Relaxed structures: Pm-3m CsPbCl3(100) on Fd-3m MgIn2S4(100)

2 cells of CsPbCl3(100) on 1 of MgIn2S4(100), with [01-1] along [011]; the film is strained by −4.3% and −4.3% in the plane and +1.5% along its normal. The learned potential PET-MAD placed the film on the substrate, for up to three pairs of terminations. DFT then relaxed up to 6 Å on each side of the interface, with the rest of the substrate held and the rest of the film rigid, and the same atoms of each slab alone.

The interface (24 Cl, 8 Cs, 14 In, 7 Mg, 8 Pb and 28 S atoms), relaxed in r2SCAN+rVV10:
89
Lattice="7.6116 0 0 0 7.6116 0 0 0 56" pbc="T T F"
S 5.643 0.516 6.985
S 2.024 3.241 7.433
In 3.841 1.773 7.757
Mg 6.57 0.063 9.123
In 1.961 3.844 9.874
S 3.935 5.583 9.876
S 7.596 5.63 10.13
S 7.507 2.088 10.237
S 3.897 1.944 10.292
In 5.653 3.881 10.49
Mg 3.842 7.392 11.531
S 1.859 3.844 12.619
In 0.074 1.936 12.821
In 0.106 5.737 12.814
S 1.84 0.024 12.901
S 5.882 7.595 12.896
S 5.902 3.853 12.965
Mg 3.806 3.806 14.172
S 0 1.8 15.445
S 0 5.811 15.445
In 1.903 0 15.518
In 5.709 0 15.518
S 3.806 1.8 15.59
S 3.806 5.811 15.59
Mg 0 3.806 16.863
S 2.006 0 18.136
S 5.606 0 18.136
In 3.806 1.903 18.209
In 3.806 5.709 18.209
S 2.006 3.806 18.281
S 5.606 3.806 18.281
Mg 0 0 19.554
S 3.817 2.051 20.839
S 7.594 2.084 20.777
S 3.798 5.624 20.819
In 1.889 3.866 20.926
In 5.699 3.88 20.931
S 7.594 5.672 21.097
Mg 3.941 7.608 22.198
In 7.584 1.872 23.27
S 1.757 3.749 23.514
S 1.885 0.139 23.591
S 5.806 3.794 23.574
S 5.799 0.178 23.786
In 7.574 5.828 23.784
Mg 3.78 2.58 24.416
In 1.964 0.009 26.33
S 0.329 5.898 26.253
S 3.479 1.785 26.625
Cs 5.714 7.525 28.926
Cl 5.776 3.821 28.994
Cl 1.907 7.336 28.966
Cs 1.778 3.758 29.066
Cl 7.096 1.267 31.767
Cl 3.245 2.417 31.836
Pb 5.735 3.747 31.783
Cl 4.43 6.25 31.855
Cl 0.59 5.102 31.98
Pb 1.949 7.544 31.963
Cs 1.988 3.734 34.776
Cl 5.794 3.734 34.776
Cl 1.988 7.54 34.776
Cs 5.794 7.54 34.776
Cl 0.085 1.831 37.631
Cl 3.891 1.831 37.631
Pb 5.794 3.734 37.631
Cl 0.085 5.637 37.631
Cl 3.891 5.637 37.631
Pb 1.988 7.54 37.631
Cs 1.988 3.734 40.485
Cl 5.794 3.734 40.485
Cl 1.988 7.54 40.485
Cs 5.794 7.54 40.485
Cl 0.085 1.831 43.34
Cl 3.891 1.831 43.34
Pb 5.794 3.734 43.34
Cl 0.085 5.637 43.34
Cl 3.891 5.637 43.34
Pb 1.988 7.54 43.34
Cs 1.99 3.727 46.107
Cs 5.796 7.532 46.107
Cl 5.793 3.728 46.233
Cl 1.988 7.534 46.233
Cl 0.082 1.828 48.475
Cl 3.884 1.822 48.474
Cl 0.079 5.628 48.474
Cl 3.888 5.633 48.475
Pb 5.784 3.726 49.005
Pb 1.978 7.532 49.005

The strained slab of Pm-3m CsPbCl3(100) alone (24 Cl, 8 Cs and 8 Pb atoms), relaxed in r2SCAN+rVV10:
40
Lattice="7.6116 0 0 0 7.6116 0 0 0 33.6" pbc="T T F"
Cl 5.799 3.738 6.778
Cl 1.992 7.52 6.779
Cs 1.982 3.74 6.895
Cs 5.801 7.523 6.9
Pb 5.799 3.729 9.645
Pb 1.996 7.536 9.646
Cl 7.129 1.253 9.673
Cl 3.317 2.407 9.666
Cl 0.661 5.063 9.682
Cl 4.473 6.208 9.685
Cs 2.006 3.726 12.596
Cl 5.812 3.726 12.596
Cl 2.006 7.531 12.596
Cs 5.812 7.531 12.596
Cl 0.103 1.823 15.45
Cl 3.909 1.823 15.45
Pb 5.812 3.726 15.45
Cl 0.103 5.629 15.45
Cl 3.909 5.629 15.45
Pb 2.006 7.531 15.45
Cs 2.006 3.726 18.305
Cl 5.812 3.726 18.305
Cl 2.006 7.531 18.305
Cs 5.812 7.531 18.305
Cl 0.103 1.823 21.16
Cl 3.909 1.823 21.16
Pb 5.812 3.726 21.16
Cl 0.103 5.629 21.16
Cl 3.909 5.629 21.16
Pb 2.006 7.531 21.16
Cs 2.008 3.718 23.926
Cs 5.814 7.524 23.926
Cl 5.811 3.72 24.053
Cl 2.006 7.525 24.053
Cl 0.1 1.819 26.295
Cl 3.902 1.813 26.294
Cl 0.097 5.619 26.294
Cl 3.906 5.625 26.295
Pb 5.801 3.718 26.825
Pb 1.996 7.524 26.825
